Relaxed structures: Fm-3m TaC(100) on I41/amd Mo2N(001)

9 cells of TaC(100) on 5 of Mo2N(001), with [01-1] along [120]; the film is strained by +0.7% and +0.7% in the plane and +0.1% along its normal. The learned potential PET-MAD placed the film on the substrate, for up to three pairs of terminations. DFT then relaxed up to 6 Å on each side of the interface, with the rest of the substrate held and the rest of the film rigid, and the same atoms of each slab alone.

The interface (54 C, 60 Mo, 30 N and 54 Ta atoms), relaxed in r2SCAN+rVV10:
198
Lattice="4.2552 8.5105 0 -8.5105 4.2552 0 0 0 38.4" pbc="T T F"
N -0.026 2.052 7.436
N -4.282 6.308 7.436
N -0.026 6.307 7.436
N -4.282 10.563 7.436
N -0.026 10.563 7.436
Mo -2.152 2.256 7.731
Mo -6.408 6.511 7.731
Mo -2.152 6.511 7.731
Mo 2.103 6.511 7.731
Mo -2.152 10.767 7.731
Mo -4.269 4.224 7.778
Mo -0.014 4.224 7.778
Mo -4.269 8.479 7.778
Mo -0.014 8.479 7.778
Mo -4.269 12.735 7.778
Mo -6.407 4.263 9.488
Mo -2.151 4.263 9.488
Mo 2.104 4.263 9.488
Mo -2.151 8.518 9.488
Mo 2.104 8.518 9.488
Mo -0.029 2.08 9.605
Mo -4.285 6.335 9.605
Mo -0.03 6.335 9.605
Mo -4.285 10.59 9.605
Mo -0.029 10.59 9.605
N -2.166 2.107 9.728
N -6.421 6.362 9.728
N -2.166 6.362 9.728
N 2.089 6.362 9.728
N -2.166 10.617 9.728
Mo -0.034 0.022 11.532
Mo -4.289 4.277 11.532
Mo -0.034 4.277 11.532
Mo -4.289 8.533 11.532
Mo -0.034 8.533 11.532
N -6.433 4.256 11.613
N -2.178 4.256 11.613
N 2.077 4.256 11.613
N -2.178 8.511 11.613
N 2.077 8.511 11.613
Mo -2.111 2.131 11.798
Mo -6.366 6.386 11.798
Mo -2.111 6.386 11.798
Mo 2.145 6.386 11.798
Mo -2.11 10.641 11.798
Mo -4.263 2.136 13.413
Mo -0.03 2.137 13.43
Mo -4.27 6.379 13.523
Mo -0.007 6.364 13.466
Mo -4.292 10.637 13.458
N -8.492 4.265 13.627
N -4.236 4.253 13.613
N -4.246 8.509 13.608
N 0.019 8.506 13.616
Mo -2.081 4.24 13.709
N 0.025 4.241 13.692
Mo -6.363 4.259 13.709
Mo 2.135 4.288 13.726
Mo -2.102 8.491 13.713
Mo 2.152 8.501 13.697
N -4.236 2.124 15.448
Mo -2.111 6.393 15.417
Mo -2.112 10.644 15.421
Mo -2.126 2.101 15.502
N -0.004 2.148 15.516
Mo 2.121 6.39 15.467
N -4.253 10.654 15.514
N 0.006 6.339 15.566
Mo -6.396 6.403 15.582
N -4.23 6.377 15.648
Mo -4.127 4.227 15.736
Mo -8.354 4.328 15.733
Mo -0.001 8.437 15.714
Mo -4.234 8.522 15.726
Mo 0.098 4.242 15.851
N -2.096 6.352 17.429
N -2.028 10.638 17.419
N -2.001 2.064 17.534
Mo -6.033 4.24 17.494
N 2.183 6.45 17.508
Mo -2.284 8.515 17.451
Mo 0.073 10.31 17.521
Mo -2.077 4.1 17.631
N -6.172 6.449 17.6
Mo -6.291 8.685 17.62
Mo -4.091 10.969 17.583
Mo 0.302 2.115 17.652
Mo -0.086 6.392 17.741
Mo -4.126 6.347 17.84
Mo 2.203 8.497 17.808
C -4.911 4.946 19.578
C -3.389 7.721 19.554
C 3.628 7.7 19.558
C 0.821 9.255 19.565
C -2.058 3.593 19.833
C 2.255 4.821 19.825
C 0.716 2.068 19.852
Ta 0.09 4.211 19.911
C -0.545 6.366 19.854
Ta 1.584 6.872 19.913
Ta -5.713 6.989 19.947
Ta -1.384 1.53 19.952
Ta -4.24 2.916 20.015
Ta -7.1 4.142 19.995
Ta -2.613 5.674 19.987
Ta -1.212 8.552 19.984
Ta -4.074 9.759 20.004
C -2.027 10.594 19.989
C -1.325 1.395 22.082
Ta 0.76 2.054 22.105
C -4.177 2.804 22.116
Ta -2.056 3.533 22.118
C -7.006 4.199 22.108
C 0.097 4.213 22.067
Ta 2.262 4.874 22.109
Ta -4.879 4.974 22.109
C -2.714 5.63 22.099
Ta -0.557 6.378 22.086
C -5.609 7.04 22.087
C 1.523 7.023 22.075
Ta -3.449 7.71 22.109
Ta 3.591 7.76 22.093
C -1.309 8.479 22.102
Ta 0.858 9.184 22.094
C -4.147 9.879 22.11
Ta -2.042 10.589 22.159
Ta -1.328 1.361 24.281
C 0.8 2.089 24.314
Ta -4.144 2.795 24.292
C -2.026 3.508 24.314
Ta -7.003 4.222 24.293
Ta 0.097 4.21 24.291
C -4.872 4.914 24.306
C 2.218 4.913 24.31
Ta -2.749 5.643 24.285
C -0.603 6.333 24.309
Ta -5.567 7.036 24.282
Ta 1.516 7.055 24.292
C -3.448 7.763 24.305
C 3.641 7.752 24.296
Ta -1.315 8.451 24.292
C 0.803 9.176 24.299
Ta -4.175 9.881 24.289
C -2.029 10.592 24.343
C -1.323 1.373 26.518
Ta 0.805 2.082 26.518
C -4.16 2.791 26.518
Ta -2.032 3.501 26.518
C -6.997 4.21 26.518
C 0.095 4.21 26.518
Ta -4.869 4.919 26.518
Ta 2.223 4.919 26.518
C -2.742 5.628 26.518
Ta -0.614 6.337 26.518
C -5.578 7.047 26.518
C 1.514 7.047 26.518
Ta -3.451 7.756 26.518
Ta 3.641 7.756 26.518
C -1.323 8.465 26.518
Ta 0.805 9.174 26.518
C -4.16 9.883 26.518
Ta -2.032 10.593 26.518
Ta -1.323 1.373 28.688
Ta -4.16 2.791 28.688
Ta -6.997 4.21 28.688
Ta 0.095 4.21 28.688
Ta -2.741 5.628 28.688
Ta -5.578 7.046 28.688
Ta 1.514 7.046 28.688
Ta -1.323 8.465 28.688
Ta -4.16 9.883 28.688
C 0.804 2.08 28.763
C -2.033 3.499 28.763
C -4.869 4.917 28.763
C 2.223 4.917 28.763
C -0.614 6.336 28.763
C -3.451 7.754 28.763
C 3.641 7.754 28.763
C 0.804 9.172 28.763
C -2.033 10.591 28.763
Ta 0.807 2.084 30.818
Ta -2.03 3.503 30.818
Ta -4.867 4.921 30.818
Ta 2.226 4.921 30.818
Ta -0.611 6.34 30.818
Ta -3.448 7.758 30.818
Ta 3.644 7.758 30.818
Ta 0.807 9.177 30.818
Ta -2.03 10.595 30.818
C -1.32 1.373 31.035
C -4.157 2.792 31.035
C -6.994 4.21 31.035
C 0.098 4.21 31.035
C -2.739 5.628 31.035
C -5.576 7.047 31.035
C 1.517 7.047 31.035
C -1.32 8.465 31.035
C -4.157 9.883 31.035

The strained slab of Fm-3m TaC(100) alone (54 C and 54 Ta atoms), relaxed in r2SCAN+rVV10:
108
Lattice="4.2552 8.5105 0 -8.5105 4.2552 0 0 0 25.6" pbc="T T F"
C 0.89 2.1 7.198
C -1.947 3.518 7.199
C -4.783 4.937 7.199
C 2.309 4.937 7.198
C -0.528 6.355 7.199
C -3.365 7.773 7.199
C 3.727 7.774 7.199
C 0.891 9.192 7.199
C -1.947 10.611 7.198
Ta -1.237 1.39 7.399
Ta -4.074 2.809 7.399
Ta -6.911 4.228 7.399
Ta 0.181 4.228 7.398
Ta -2.656 5.646 7.399
Ta -5.492 7.064 7.399
Ta 1.6 7.064 7.399
Ta -1.237 8.483 7.398
Ta -4.074 9.901 7.399
C -1.238 1.39 9.457
Ta 0.89 2.102 9.532
C -4.073 2.81 9.456
Ta -1.945 3.518 9.531
C -6.911 4.228 9.456
C 0.181 4.228 9.456
Ta -4.785 4.936 9.531
Ta 2.307 4.935 9.532
C -2.656 5.646 9.457
Ta -0.527 6.355 9.531
C -5.491 7.064 9.456
C 1.6 7.065 9.457
Ta -3.365 7.775 9.531
Ta 3.728 7.774 9.531
C -1.237 8.482 9.456
Ta 0.888 9.193 9.531
C -4.075 9.902 9.457
Ta -1.946 10.61 9.532
Ta -1.237 1.392 11.657
C 0.89 2.1 11.715
Ta -4.074 2.809 11.657
C -1.946 3.519 11.715
Ta -6.911 4.229 11.657
Ta 0.182 4.229 11.657
C -4.783 4.937 11.715
C 2.31 4.938 11.715
Ta -2.655 5.647 11.657
C -0.528 6.356 11.715
Ta -5.493 7.065 11.657
Ta 1.599 7.064 11.657
C -3.365 7.774 11.715
C 3.727 7.774 11.715
Ta -1.238 8.484 11.657
C 0.891 9.192 11.715
Ta -4.073 9.902 11.657
C -1.947 10.612 11.715
C -1.237 1.391 13.908
Ta 0.89 2.1 13.908
C -4.074 2.809 13.908
Ta -1.947 3.518 13.908
C -6.911 4.228 13.908
C 0.181 4.228 13.908
Ta -4.783 4.937 13.908
Ta 2.309 4.937 13.908
C -2.656 5.646 13.908
Ta -0.528 6.355 13.908
C -5.493 7.064 13.908
C 1.6 7.064 13.908
Ta -3.365 7.774 13.908
Ta 3.727 7.774 13.908
C -1.237 8.483 13.908
Ta 0.89 9.192 13.908
C -4.074 9.901 13.908
Ta -1.947 10.611 13.908
Ta -1.237 1.391 16.078
Ta -4.074 2.809 16.078
Ta -6.911 4.228 16.078
Ta 0.181 4.228 16.078
Ta -2.656 5.646 16.078
Ta -5.492 7.064 16.078
Ta 1.6 7.064 16.078
Ta -1.237 8.483 16.078
Ta -4.074 9.901 16.078
C 0.89 2.098 16.153
C -1.947 3.517 16.153
C -4.784 4.935 16.153
C 2.308 4.935 16.153
C -0.528 6.354 16.153
C -3.365 7.772 16.153
C 3.727 7.772 16.153
C 0.89 9.19 16.153
C -1.947 10.609 16.153
Ta 0.893 2.102 18.208
Ta -1.944 3.521 18.208
Ta -4.781 4.939 18.208
Ta 2.311 4.939 18.208
Ta -0.525 6.357 18.208
Ta -3.362 7.776 18.208
Ta 3.73 7.776 18.208
Ta 0.893 9.194 18.208
Ta -1.944 10.613 18.208
C -1.235 1.391 18.425
C -4.071 2.809 18.425
C -6.908 4.228 18.425
C 0.184 4.228 18.425
C -2.653 5.646 18.425
C -5.49 7.065 18.425
C 1.602 7.065 18.425
C -1.235 8.483 18.425
C -4.071 9.901 18.425
